Relaxed point defects in Ba2V2O7 (P-1)

Each is one defect in a periodic cell, named by the atoms that it adds and removes. Nearby atoms may have rearranged, and its site needn't be the most stable one. Unless it was free, the lattice is the bulk crystal's, which may come from another functional.

Ti in place of one V atom (Ba16O56TiV15, charge -1), relaxed in r2SCAN:
88
Lattice="7.2898 -7.3438 -0.0011 7.382 7.3437 -0.0109 0.5724 2.1852 13.3829" pbc="T T T"
O 5.159 0.587 0.295
O 12.478 0.582 0.31
O 7.338 -2.286 0.597
O 2.949 2.45 0.594
O 10.271 2.445 0.607
O 7.377 5.053 0.581
V 8.548 -1.211 1.123
V 8.598 6.121 1.095
V 4.206 1.68 1.391
V 11.536 1.683 1.405
Ba 5.015 -1.766 1.909
Ba 12.337 -1.769 1.905
O 0.493 -0.027 2.038
O 7.804 -0.016 2.041
Ba 8.035 -4.574 2.108
O 9.574 -2.126 2.122
Ba 8.064 2.765 2.109
O 9.62 5.204 2.096
O 5.192 -4.541 2.188
O 5.239 2.8 2.175
O 3.581 0.675 2.603
O 10.918 0.686 2.623
O 6.784 -2.635 3.998
O 6.868 4.743 3.984
O 9.657 -4.024 4.463
O 9.705 3.359 4.462
O 7.543 -5.765 4.601
O 4.618 -1.124 4.626
O 11.984 -1.116 4.612
O 7.579 1.654 4.647
Ba 9.25 6.224 4.588
Ba 9.234 -1.174 4.675
Ba 4.876 1.749 4.777
Ba 12.247 1.751 4.783
V 5.849 -2.084 5.309
V 5.924 5.272 5.299
V 8.765 -5.012 5.512
V 8.833 2.378 5.52
O 2.557 1.096 5.993
O 9.906 1.145 5.984
O 5.218 -3.367 6.185
O 5.312 3.966 6.151
O 6.936 -1.079 6.359
O 7.002 6.273 6.365
O 8.185 -4.126 6.938
O 8.295 3.286 7.002
O 9.973 -1.676 7.154
O 9.968 5.602 7.196
O 5.339 1.072 7.349
O 12.681 1.079 7.376
V 6.397 -0.166 7.842
V 6.453 7.182 7.851
Ti 9.347 -3.061 8.064
V 9.377 4.295 8.065
Ba 10.328 0.423 8.573
Ba 3.004 0.514 8.599
O 7.628 0.586 8.722
O 10.629 3.355 8.73
O 7.69 7.914 8.741
Ba 6.033 -4.007 8.783
O 3.34 3.255 8.808
Ba 5.997 3.326 8.762
O 5.51 -1.132 8.898
O 5.586 6.201 8.907
O 8.435 4.813 9.386
O 8.339 -2.539 9.463
O 4.385 1.469 10.786
O 11.651 1.52 10.759
Ba 7.191 -0.626 11.231
O 10.011 -0.61 11.204
O 10.06 6.723 11.184
O 5.619 -3.042 11.291
O 7.441 2.202 11.323
O 14.75 2.182 11.349
O 5.685 4.313 11.27
Ba 7.229 6.744 11.259
Ba 2.874 3.936 11.41
Ba 10.24 3.948 11.451
V 3.727 0.48 11.983
V 11.043 0.509 11.973
V 6.644 -3.96 12.287
V 6.707 3.388 12.258
O 7.86 -2.898 12.814
O 4.973 -0.31 12.786
O 12.317 -0.255 12.761
O 7.923 4.458 12.785
O 2.774 1.575 13.082
O 10.1 1.591 13.091

Ti in place of one V atom (Ba16O56TiV15, charge +1), loosely relaxed in r2SCAN:
88
Lattice="7.2898 -7.3438 -0.0011 7.382 7.3437 -0.0109 0.5724 2.1852 13.3829" pbc="T T T"
O 9.853 -0.929 -0.008
O 4.847 0.865 0.177
O 12.527 0.578 0.253
Ti 8.034 -0.883 0.492
O 7.423 5.008 0.521
O 10.23 2.33 0.62
O 7.352 -2.455 0.665
O 2.857 2.786 0.777
V 8.579 6.112 1.08
V 11.536 1.597 1.388
V 4.075 1.861 1.481
O 6.904 0.204 1.692
Ba 12.398 -1.775 1.764
Ba 4.902 -1.849 1.955
O 7.741 7.26 1.987
Ba 7.879 -4.709 2.107
O 9.584 5.23 2.129
O 5.138 -4.589 2.188
O 8.282 -0.108 2.232
Ba 8.084 2.786 2.181
O 5.205 2.859 2.272
O 10.991 0.56 2.599
O 3.423 0.792 2.619
O 6.898 4.748 3.912
O 6.796 -2.629 4.008
O 9.584 -3.957 4.359
O 11.942 -1.186 4.518
O 9.78 3.286 4.483
O 4.607 -1.167 4.647
Ba 9.233 6.239 4.621
O 7.568 -5.771 4.688
Ba 9.217 -1.171 4.666
Ba 4.982 1.615 4.738
O 7.657 1.585 4.669
Ba 12.252 1.703 4.77
V 5.896 5.224 5.196
V 5.864 -2.103 5.327
V 8.824 -4.961 5.484
V 8.906 2.315 5.543
O 9.951 1.06 6.019
O 2.641 1.178 5.951
O 5.281 3.894 6.018
O 5.273 -3.414 6.187
O 6.938 6.198 6.326
O 6.964 -1.086 6.375
O 8.324 -4.061 6.987
O 8.368 3.244 7.011
O 10.004 -1.765 7.241
O 10.005 5.584 7.207
O 12.676 1.049 7.362
O 5.385 1.07 7.368
V 6.452 7.147 7.802
V 6.438 -0.169 7.867
V 9.394 -3.082 8.087
V 9.461 4.249 8.066
Ba 6.055 3.393 8.536
Ba 3.057 0.487 8.576
Ba 10.362 0.462 8.647
O 7.737 7.87 8.623
Ba 6.079 -4.065 8.732
O 10.728 3.321 8.722
O 7.66 0.565 8.789
O 3.351 3.322 8.77
O 5.547 -1.157 8.894
O 5.614 6.181 8.906
O 8.431 -2.574 9.389
O 8.521 4.727 9.401
O 4.39 1.497 10.783
O 11.641 1.493 10.846
O 6.056 3.989 11.088
O 10.117 6.713 11.145
O 5.72 -3.078 11.234
Ba 7.182 -0.758 11.244
O 10.008 -0.655 11.215
Ba 7.355 6.688 11.156
O 14.745 2.078 11.256
Ba 10.412 3.979 11.442
Ba 3.139 3.989 11.546
V 11.143 0.358 12.009
V 3.737 0.494 11.972
V 6.724 -4.045 12.22
O 7.759 1.902 12.201
V 6.789 3.363 12.451
O 12.457 -0.524 12.595
O 7.988 -3.029 12.723
O 4.986 -0.297 12.774
O 7.906 4.526 12.897
O 2.777 1.578 13.081

Ti in place of one V atom (Ba16O56TiV15, charge +3), loosely relaxed in r2SCAN:
88
Lattice="7.2898 -7.3438 -0.0011 7.382 7.3437 -0.0109 0.5724 2.1852 13.3829" pbc="T T T"
O 12.533 0.584 0.306
O 5.133 0.637 0.382
O 7.233 -2.27 0.583
O 10.352 2.462 0.614
O 7.28 5.163 0.594
O 2.971 2.491 0.811
V 8.463 -1.207 1.082
V 8.513 6.213 1.124
V 11.574 1.654 1.423
V 4.231 1.671 1.564
Ba 12.201 -1.846 1.796
Ba 4.917 -1.832 1.931
O 7.771 0.01 2.014
O 9.555 5.243 2.049
Ba 7.943 -4.546 2.054
O 9.456 -2.129 2.112
Ba 8.119 2.83 2.053
O 5.213 -4.576 2.243
O 0.471 0.018 2.171
O 5.269 2.768 2.359
O 10.908 0.661 2.63
O 3.628 0.642 2.776
O 6.902 -2.571 4.006
O 6.897 4.635 4.043
Ba 9.079 -0.767 4.39
O 12.019 -1.218 4.507
O 9.781 3.485 4.489
Ba 9.302 6.224 4.533
O 7.713 1.696 4.551
O 7.643 -5.626 4.728
O 4.623 -1.289 4.695
Ba 5.161 1.451 4.838
Ba 12.233 1.75 4.803
V 5.936 5.244 5.249
O 9.606 -3.592 5.265
V 5.961 -2.122 5.342
V 8.871 2.503 5.501
V 8.758 -5.033 5.789
O 2.642 1.147 5.994
O 9.925 1.284 6.001
O 5.143 3.947 6.238
O 5.561 -3.475 6.255
O 6.93 -0.914 6.322
O 6.953 6.292 6.256
Ti 10.66 -3.001 6.774
O 10.339 -1.361 6.842
O 8.216 3.336 6.99
O 9.988 5.594 7.17
O 12.597 0.983 7.409
O 5.228 1.053 7.535
O 8.234 -4.66 7.567
V 6.323 7.034 7.836
V 6.338 -0.197 7.894
V 9.359 4.305 8.038
O 9.009 -3.486 8.061
O 3.028 3.445 8.528
Ba 10.208 0.574 8.585
Ba 2.862 0.36 8.69
O 10.575 3.312 8.694
O 5.44 5.933 8.75
O 7.557 0.536 8.819
O 7.546 7.702 8.779
O 5.575 -1.304 8.892
Ba 13.225 3.18 8.898
Ba 6.245 3.127 9.023
O 8.462 4.841 9.379
O 11.605 1.498 10.73
O 4.167 1.658 10.728
O 9.845 -0.582 11.091
O 14.704 2.256 11.234
O 9.972 6.823 11.233
O 5.636 -2.975 11.333
O 5.742 4.336 11.347
Ba 7.165 6.772 11.33
Ba 7.05 -0.519 11.39
O 7.417 2.225 11.403
Ba 10.253 4.018 11.495
Ba 3.075 4.124 11.667
V 10.918 0.49 11.906
V 3.59 0.649 11.984
V 6.676 -3.929 12.278
V 6.732 3.419 12.38
O 12.122 -0.388 12.674
O 7.925 -2.869 12.76
O 4.868 -0.098 12.766
O 7.958 4.485 12.859
O 10.048 1.573 13.065
O 2.655 1.723 13.104

Ti in place of one V atom (Ba16O56TiV15, atomic moments summing to 0.8 μB), loosely relaxed in r2SCAN:
88
Lattice="7.2898 -7.3438 -0.0011 7.382 7.3437 -0.0109 0.5724 2.1852 13.3829" pbc="T T T"
O 5.155 0.596 0.303
O 12.489 0.595 0.295
O 7.318 -2.278 0.578
O 10.277 2.447 0.616
O 2.951 2.454 0.618
O 7.372 5.057 0.582
V 8.54 -1.214 1.09
V 8.591 6.126 1.099
V 4.209 1.68 1.414
V 11.543 1.679 1.405
Ba 4.998 -1.769 1.927
Ba 12.346 -1.77 1.906
O 0.477 -0.033 2.047
O 7.822 -0.032 2.047
Ba 8.023 -4.581 2.096
O 9.566 -2.136 2.082
Ba 8.069 2.773 2.108
O 9.611 5.208 2.102
O 5.193 -4.545 2.192
O 5.247 2.794 2.194
O 3.588 0.675 2.627
O 10.923 0.675 2.621
O 6.788 -2.638 4.01
O 6.82 4.711 4.022
O 9.631 -4.005 4.49
Ba 9.168 -1.068 4.505
O 9.705 3.342 4.476
O 7.546 -5.791 4.584
O 11.936 -1.123 4.64
O 7.598 1.616 4.645
Ba 9.243 6.213 4.587
O 4.645 -1.11 4.664
Ba 4.885 1.764 4.797
Ba 12.249 1.755 4.784
V 5.869 -2.086 5.333
V 5.882 5.272 5.325
V 8.752 -5.035 5.503
V 8.836 2.358 5.53
O 2.553 1.093 5.995
O 9.904 1.119 5.999
O 5.222 -3.367 6.198
O 5.245 3.994 6.215
O 6.993 -1.106 6.39
O 6.984 6.271 6.368
O 8.16 -4.164 6.956
O 8.286 3.259 7.016
O 10.011 -1.682 7.13
O 9.981 5.569 7.178
O 5.358 1.069 7.366
O 12.669 1.083 7.382
V 6.411 -0.177 7.85
V 6.439 7.177 7.853
Ti 9.336 -3.158 8.034
V 9.376 4.28 8.057
Ba 3.014 0.444 8.603
Ba 10.336 0.52 8.626
O 7.649 0.557 8.741
O 10.621 3.333 8.741
O 7.683 7.901 8.739
Ba 5.988 -4.013 8.795
O 3.335 3.24 8.782
Ba 6.041 3.293 8.804
O 5.516 -1.148 8.894
O 5.555 6.199 8.902
O 8.374 -2.501 9.394
O 8.437 4.819 9.369
O 4.359 1.486 10.783
O 11.662 1.526 10.761
O 10.002 -0.591 11.185
O 10.047 6.737 11.191
O 5.623 -3.012 11.286
Ba 7.161 -0.582 11.273
O 7.436 2.225 11.326
O 14.751 2.222 11.309
O 5.687 4.327 11.278
Ba 7.221 6.768 11.271
Ba 2.913 3.968 11.45
Ba 10.243 3.978 11.47
V 3.709 0.5 11.989
V 11.041 0.515 11.971
V 6.652 -3.937 12.271
V 6.708 3.405 12.276
O 7.874 -2.875 12.793
O 4.956 -0.281 12.796
O 12.297 -0.262 12.767
O 7.924 4.471 12.799
O 2.757 1.598 13.084
O 10.091 1.605 13.071

Ti in place of one V atom (Ba16O56TiV15, charge +2, atomic moments summing to 0.8 μB), loosely relaxed in r2SCAN:
88
Lattice="7.2898 -7.3438 -0.0011 7.382 7.3437 -0.0109 0.5724 2.1852 13.3829" pbc="T T T"
O 9.861 -0.955 0.006
O 12.465 0.592 0.249
O 4.95 0.773 0.246
Ti 8.065 -0.932 0.371
O 7.41 5.043 0.514
O 7.343 -2.452 0.63
O 10.193 2.369 0.607
O 2.867 2.721 0.751
V 8.557 6.162 1.059
V 11.476 1.605 1.384
V 4.096 1.83 1.473
Ba 12.379 -1.765 1.764
O 7.12 0.22 1.789
Ba 4.826 -1.895 1.945
O 7.72 7.314 1.947
Ba 7.877 -4.694 2.116
O 9.548 5.276 2.134
O 5.094 -4.602 2.197
O 5.222 2.843 2.248
Ba 8.106 2.953 2.213
O 8.261 -0.309 2.313
O 10.864 0.573 2.58
O 3.457 0.774 2.623
O 6.848 -2.55 3.94
O 6.907 4.782 3.917
O 9.616 -4.009 4.357
O 11.98 -1.127 4.505
O 9.78 3.293 4.484
O 4.633 -1.136 4.609
O 7.643 1.614 4.614
O 7.552 -5.761 4.688
Ba 9.249 6.228 4.661
Ba 9.314 -1.268 4.819
Ba 4.954 1.663 4.759
Ba 12.224 1.712 4.779
V 5.916 5.268 5.208
V 5.912 -2.052 5.277
V 8.815 -4.979 5.492
V 8.89 2.306 5.524
O 9.926 1.047 6.013
O 2.614 1.158 5.98
O 5.253 3.954 6.013
O 5.328 -3.374 6.124
O 6.962 6.217 6.344
O 6.993 -1.044 6.352
O 8.331 -4.019 6.966
O 8.35 3.233 6.994
O 10.017 5.549 7.207
O 10.066 -1.789 7.319
O 5.382 1.098 7.361
O 12.665 1.05 7.363
V 6.448 -0.135 7.84
V 6.454 7.163 7.818
V 9.403 -3.111 8.12
V 9.449 4.222 8.06
Ba 6.041 3.414 8.532
Ba 3.061 0.44 8.582
Ba 10.36 0.472 8.648
O 7.731 7.905 8.637
Ba 6.066 -4.058 8.694
O 10.717 3.291 8.715
O 7.659 0.59 8.781
O 3.333 3.261 8.797
O 5.565 -1.143 8.859
O 5.624 6.197 8.926
O 8.436 -2.613 9.423
O 8.519 4.705 9.404
O 4.417 1.473 10.791
O 11.667 1.456 10.848
O 6.01 4.014 11.106
O 5.714 -3.1 11.202
Ba 7.127 -0.763 11.185
O 9.981 -0.653 11.231
Ba 7.355 6.695 11.155
O 10.113 6.711 11.155
O 14.788 2.089 11.321
Ba 10.422 3.986 11.413
Ba 3.052 3.96 11.533
V 11.154 0.323 11.998
V 3.743 0.486 11.976
V 6.706 -4.033 12.235
O 7.774 1.88 12.156
V 6.769 3.346 12.424
O 12.449 -0.57 12.597
O 7.936 -2.98 12.745
O 4.983 -0.316 12.781
O 7.879 4.479 12.939
O 2.793 1.592 13.081

As in place of one O atom (AsBa16O55V16, charge -1), loosely relaxed in r2SCAN:
88
Lattice="7.2898 -7.3438 -0.0011 7.382 7.3437 -0.0109 0.5724 2.1852 13.3829" pbc="T T T"
O 5.206 0.624 0.219
O 12.632 0.635 0.337
O 10.439 2.687 0.612
O 7.317 5.073 0.562
O 7.163 -2.474 0.716
O 2.997 2.444 0.655
V 8.545 6.097 1.126
V 8.287 -1.367 1.38
V 4.262 1.628 1.393
V 11.559 1.7 1.383
Ba 12.137 -1.84 1.811
Ba 4.896 -1.887 1.937
Ba 8.094 2.653 2.021
Ba 8.044 -4.684 2.143
O 9.543 5.131 2.101
O 7.877 7.264 2.133
O 5.266 -4.623 2.235
O 5.289 2.737 2.192
O 9.437 -2.255 2.29
O 7.493 -0.253 2.378
O 3.636 0.6 2.594
O 10.82 0.788 2.609
O 6.821 4.699 3.933
O 6.735 -2.789 4.122
O 9.686 -4.066 4.499
O 9.722 3.36 4.459
O 11.91 -1.159 4.581
O 7.59 1.661 4.639
Ba 9.204 6.209 4.561
O 7.57 -5.791 4.683
O 4.571 -1.224 4.658
Ba 9.13 -1.164 4.685
Ba 12.246 1.72 4.747
Ba 4.927 1.656 4.771
V 5.876 5.232 5.234
V 5.79 -2.172 5.384
V 8.85 2.374 5.503
V 8.805 -5.029 5.552
O 2.588 1.076 6.012
O 9.904 1.115 5.951
O 5.292 3.927 6.117
O 5.162 -3.443 6.281
O 6.978 6.241 6.286
O 6.875 -1.14 6.425
O 8.265 -4.1 7.025
O 8.335 3.258 7.015
O 10.008 5.611 7.144
O 9.906 -1.736 7.218
O 12.65 1.029 7.311
O 5.336 1.063 7.399
V 6.44 7.145 7.771
V 6.353 -0.211 7.903
V 9.419 4.315 8.026
V 9.332 -3.062 8.074
Ba 10.316 0.528 8.538
Ba 2.98 0.513 8.592
O 7.635 0.495 8.743
O 3.314 3.353 8.711
O 10.672 3.399 8.733
O 7.664 7.926 8.652
Ba 6.053 -4.148 8.836
Ba 6.064 3.326 8.752
O 5.593 6.138 8.811
O 5.44 -1.131 8.977
O 8.493 4.899 9.325
O 8.382 -2.58 9.393
O 11.936 1.379 10.583
O 4.282 1.688 10.766
O 10.054 -0.627 11.008
O 7.287 2.252 11.135
O 9.974 6.968 11.146
O 5.697 4.409 11.219
Ba 7.204 6.807 11.208
O 5.787 -3.005 11.291
Ba 10.49 4.415 11.316
O 7.495 -5.133 11.352
Ba 7.294 -0.527 11.356
Ba 2.988 4.063 11.469
V 11.168 0.442 11.784
V 3.685 0.666 11.969
V 6.73 3.451 12.167
V 6.784 -3.942 12.305
O 7.991 4.498 12.641
O 12.318 -0.4 12.695
O 4.941 -0.204 12.661
O 8.007 -2.884 12.821
As 10.016 1.95 13.132
O 2.774 1.647 13.178

As in place of one O atom (AsBa16O55V16, charge +1), loosely relaxed in r2SCAN:
88
Lattice="7.2898 -7.3438 -0.0011 7.382 7.3437 -0.0109 0.5724 2.1852 13.3829" pbc="T T T"
As 3.164 3.176 0.249
O 5.283 0.534 0.303
O 12.494 0.534 0.299
O 10.323 2.429 0.579
O 7.357 5.074 0.595
O 7.3 -2.255 0.652
V 8.501 -1.157 1.139
V 8.568 6.154 1.105
V 4.498 1.734 1.436
V 11.568 1.66 1.395
Ba 4.953 -1.769 1.892
Ba 12.422 -1.713 2.044
O 0.432 0.005 2.023
O 9.563 -2.006 2.15
O 7.789 0.044 2.058
Ba 8.2 2.788 2.138
O 9.594 5.258 2.124
O 5.208 -4.553 2.181
Ba 7.951 -4.557 2.187
O 5.546 2.747 2.288
O 3.474 0.895 2.461
O 10.925 0.689 2.623
O 6.757 -2.619 3.978
O 6.864 4.773 4.055
O 9.63 -4.028 4.465
O 9.709 3.345 4.506
O 7.521 -5.754 4.635
O 4.611 -1.062 4.589
Ba 9.174 -1.091 4.608
Ba 9.246 6.182 4.64
O 11.97 -1.106 4.691
O 7.601 1.614 4.669
Ba 4.883 1.765 4.83
Ba 12.215 1.772 4.796
V 5.823 -2.049 5.28
V 5.92 5.285 5.373
V 8.761 -5.015 5.515
V 8.831 2.354 5.552
O 2.538 1.099 6.015
O 9.907 1.118 6.014
O 5.185 -3.325 6.158
O 5.307 3.971 6.216
O 6.932 -1.079 6.344
O 7.03 6.27 6.42
O 8.182 -4.054 6.945
O 8.278 3.241 7.043
O 9.956 -1.777 7.134
O 10.044 5.479 7.188
O 5.342 1.064 7.389
O 12.711 1.102 7.384
V 6.41 -0.18 7.841
V 6.476 7.202 7.879
V 9.322 -3.084 7.967
V 9.394 4.22 8.085
Ba 3.015 0.353 8.577
Ba 10.372 0.421 8.56
O 3.247 3.256 8.62
Ba 5.98 -3.967 8.729
O 7.663 0.533 8.716
O 10.608 3.243 8.795
Ba 6.041 3.305 8.776
O 7.715 7.922 8.774
O 5.536 -1.167 8.894
O 5.579 6.229 8.923
O 8.405 -2.56 9.305
O 8.463 4.824 9.37
O 4.305 1.413 10.742
O 11.827 1.364 10.901
O 9.934 -0.522 11.112
Ba 2.688 3.642 11.232
O 5.649 4.254 11.244
O 9.994 6.685 11.206
O 7.454 -5.13 11.345
O 5.626 -3.078 11.267
Ba 7.134 -0.579 11.269
O 7.474 2.205 11.272
Ba 7.196 6.736 11.274
Ba 10.225 3.953 11.465
V 3.674 0.439 11.979
V 10.964 0.461 12
V 6.723 3.374 12.226
V 6.652 -3.973 12.28
O 7.911 4.49 12.735
O 7.848 -2.887 12.798
O 4.932 -0.34 12.769
O 12.086 -0.593 12.953
O 10.044 1.585 13.034
O 2.759 1.566 13.075

As in place of one O atom (AsBa16O55V16, charge +3), loosely relaxed in r2SCAN:
88
Lattice="7.2898 -7.3438 -0.0011 7.382 7.3437 -0.0109 0.5724 2.1852 13.3829" pbc="T T T"
O 12.319 0.518 0.271
O 7.222 -2.187 0.54
O 7.449 5.062 0.599
O 10.355 2.593 0.661
V 8.255 -0.996 1.075
V 8.566 6.24 1.095
V 5.653 1.353 1.428
V 11.519 1.662 1.435
O 0.321 0.142 1.822
O 7.308 0.354 1.774
Ba 4.791 -2.011 1.87
Ba 12.533 -1.637 2.048
Ba 7.936 -4.478 2.103
O 9.253 -1.798 2.149
O 5.258 -4.669 2.238
O 5.831 2.866 2.174
O 4.416 0.683 2.287
O 9.547 5.48 2.272
Ba 8.433 2.991 2.388
O 10.772 0.752 2.643
O 6.763 -2.564 3.896
O 6.909 4.85 4.075
O 9.69 -4.07 4.294
O 7.555 -5.739 4.555
O 4.597 -1.048 4.581
O 11.992 -1.043 4.639
O 7.661 1.625 4.72
O 9.768 3.335 4.696
Ba 9.239 -1.16 4.754
Ba 4.927 1.783 4.779
Ba 12.228 1.752 4.846
Ba 9.289 6.104 4.877
V 5.842 -2.016 5.221
V 8.799 -4.988 5.407
V 5.916 5.349 5.364
V 8.85 2.317 5.696
O 2.563 1.141 5.971
O 5.197 -3.301 6.085
O 9.91 1.073 6.15
O 5.241 4.024 6.133
O 6.942 -1.06 6.307
O 6.987 6.281 6.491
O 8.21 -3.961 6.789
O 8.231 3.235 7.143
O 10.04 -1.791 7.241
O 5.411 1.16 7.343
O 10.042 5.421 7.363
O 12.693 1.125 7.455
V 6.438 -0.127 7.787
V 6.478 7.246 7.947
V 9.276 -3.094 7.959
V 9.321 4.187 8.24
Ba 3.064 0.389 8.549
Ba 5.878 -3.847 8.622
Ba 10.39 0.396 8.7
O 7.72 0.487 8.679
O 3.141 3.207 8.66
Ba 5.875 3.468 8.655
O 5.517 -1.081 8.841
O 7.738 7.975 8.798
O 10.52 3.206 8.974
O 5.613 6.276 9.033
O 8.3 -2.573 9.26
O 8.372 4.832 9.491
O 4.358 1.449 10.748
O 7.396 2.374 10.881
O 11.793 1.146 11.063
O 5.511 -3.127 11.207
Ba 7.027 -0.564 11.165
Ba 2.404 3.574 11.19
O 9.927 6.797 11.179
O 9.889 -0.691 11.349
Ba 7.212 6.855 11.287
O 14.744 2.2 11.433
Ba 10.195 4.04 11.563
O 5.223 4.356 11.606
V 3.681 0.471 11.958
V 6.627 3.224 12.077
V 10.914 0.32 12.184
V 6.51 -3.955 12.292
O 4.864 -0.458 12.683
O 7.681 -2.828 12.789
O 7.714 4.244 12.892
O 12.092 -0.738 13.14
O 2.834 1.603 13.117
O 9.947 1.565 13.057
O 6.021 2.192 13.297
As 4.541 4.788 13.279

As in place of one O atom (AsBa16O55V16, atomic moments summing to 0.6 μB), loosely relaxed in r2SCAN:
88
Lattice="7.2898 -7.3438 -0.0011 7.382 7.3437 -0.0109 0.5724 2.1852 13.3829" pbc="T T T"
O 5.202 0.607 0.249
O 12.56 0.568 0.279
O 7.325 5.111 0.541
O 10.404 2.559 0.632
O 7.157 -2.421 0.706
O 2.995 2.441 0.663
V 8.537 6.14 1.125
V 8.279 -1.326 1.352
V 4.255 1.627 1.41
V 11.597 1.653 1.388
Ba 4.862 -1.885 1.936
Ba 12.244 -1.858 1.889
Ba 8.084 2.714 2.062
O 9.529 5.162 2.098
O 7.835 7.287 2.129
Ba 8.06 -4.667 2.152
O 5.269 -4.632 2.223
O 9.482 -2.172 2.195
O 5.286 2.734 2.209
O 7.512 -0.217 2.357
O 3.62 0.604 2.607
O 10.892 0.664 2.568
O 6.835 4.706 3.941
O 6.758 -2.747 4.093
O 9.725 3.347 4.445
O 9.675 -4.028 4.475
O 4.57 -1.233 4.645
O 11.922 -1.189 4.607
Ba 9.219 6.216 4.583
O 7.568 -5.757 4.679
Ba 9.146 -1.174 4.686
O 7.596 1.658 4.653
Ba 4.934 1.646 4.777
Ba 12.257 1.693 4.752
V 5.9 5.222 5.262
V 5.798 -2.171 5.366
V 8.811 -5 5.538
V 8.863 2.37 5.508
O 9.916 1.103 5.941
O 2.591 1.1 5.988
O 5.331 3.909 6.141
O 5.183 -3.461 6.246
O 6.996 6.246 6.298
O 6.861 -1.144 6.438
O 8.291 -4.098 7.035
O 8.383 3.243 7.04
O 9.906 -1.72 7.231
O 10.034 5.615 7.175
O 12.628 1.01 7.318
O 5.306 1.042 7.405
V 6.43 7.137 7.784
V 6.324 -0.222 7.917
V 9.339 -3.046 8.091
V 9.447 4.319 8.058
Ba 10.285 0.553 8.538
Ba 2.94 0.566 8.576
Ba 6.084 3.303 8.742
O 3.324 3.38 8.745
O 7.641 7.932 8.667
Ba 6.063 -4.153 8.792
O 7.589 0.516 8.764
O 10.698 3.417 8.797
O 5.601 6.112 8.817
O 5.423 -1.136 9.012
O 8.509 4.909 9.346
O 8.371 -2.569 9.401
O 12.007 1.236 10.581
O 4.347 1.676 10.788
O 10.017 -0.637 11.026
O 9.883 7.093 11.131
O 5.727 4.329 11.197
Ba 7.156 6.799 11.202
O 5.799 -3.049 11.255
Ba 7.2 -0.586 11.311
O 7.435 2.188 11.32
Ba 10.567 4.597 11.337
O 7.534 -5.144 11.356
Ba 2.984 4.052 11.476
V 11.173 0.374 11.773
V 3.656 0.701 11.972
V 6.75 3.44 12.22
V 6.782 -3.976 12.291
O 4.817 -0.319 12.632
O 7.947 4.541 12.713
O 7.97 -2.9 12.84
O 12.253 -0.419 12.774
As 9.849 2.039 12.91
O 2.798 1.701 13.202

As in place of one O atom (AsBa16O55V16, charge +2, atomic moments summing to 0.8 μB), loosely relaxed in r2SCAN:
88
Lattice="7.2898 -7.3438 -0.0011 7.382 7.3437 -0.0109 0.5724 2.1852 13.3829" pbc="T T T"
O 12.518 0.547 0.283
As 10.403 -3.772 0.432
O 5.22 0.625 0.415
O 7.335 -2.279 0.571
O 10.311 2.401 0.592
O 7.474 5.005 0.576
V 8.603 -1.281 1.005
V 8.631 6.122 1.11
V 11.569 1.634 1.388
V 4.41 1.857 1.507
O 9.828 -2.357 1.767
Ba 4.981 -1.785 1.865
O 7.766 7.246 2.033
Ba 12.656 -1.612 2.096
O 8.045 -0.166 2.091
Ba 8.18 2.746 2.145
O 9.66 5.251 2.14
Ba 7.881 -4.749 2.227
O 5.193 -4.575 2.194
O 5.504 2.815 2.361
O 3.254 1.111 2.464
O 10.951 0.615 2.594
O 6.8 -2.602 3.931
O 6.913 4.75 4.121
O 9.558 -4.033 4.479
O 4.651 -1.026 4.517
O 9.686 3.279 4.496
Ba 9.257 -1.211 4.58
O 7.537 1.61 4.627
O 7.462 -5.773 4.671
O 12.011 -1.111 4.701
Ba 9.281 6.119 4.69
Ba 12.15 1.776 4.824
Ba 4.834 1.801 4.861
V 5.86 -2.013 5.226
V 5.944 5.277 5.417
V 8.713 -5.033 5.54
V 8.775 2.303 5.533
O 9.831 1.039 5.971
O 2.502 1.086 6.019
O 5.19 -3.278 6.096
O 6.954 -1.055 6.311
O 5.305 3.98 6.263
O 7.049 6.258 6.464
O 8.164 -4.087 6.989
O 8.266 3.211 7.029
O 9.937 -1.821 7.13
O 10.031 5.465 7.218
O 5.332 1.074 7.384
O 12.7 1.097 7.38
V 6.409 -0.169 7.814
V 6.464 7.203 7.901
V 9.304 -3.103 8.001
V 9.362 4.196 8.088
Ba 10.352 0.411 8.493
Ba 3.003 0.371 8.581
Ba 5.948 -3.95 8.696
O 7.65 0.548 8.705
O 3.235 3.259 8.671
O 10.582 3.228 8.792
Ba 6.022 3.299 8.828
O 7.699 7.925 8.795
O 5.539 -1.163 8.865
O 5.565 6.235 8.948
O 8.403 -2.547 9.336
O 8.438 4.792 9.387
O 4.299 1.477 10.74
O 11.831 1.41 10.818
O 9.992 -0.528 11.043
Ba 7.12 -0.594 11.195
O 10.004 6.74 11.203
O 5.667 -3.077 11.251
O 7.319 2.191 11.337
Ba 2.742 3.743 11.286
Ba 7.232 6.736 11.263
O 7.495 -5.138 11.37
Ba 10.244 4.034 11.448
O 5.56 4.314 11.357
V 10.982 0.504 11.908
V 3.692 0.49 11.972
V 6.693 -3.965 12.271
V 6.657 3.399 12.297
O 4.953 -0.311 12.737
O 7.884 -2.878 12.812
O 7.904 4.467 12.757
O 10.004 1.617 12.916
O 12.132 -0.436 12.986
O 2.801 1.609 13.106
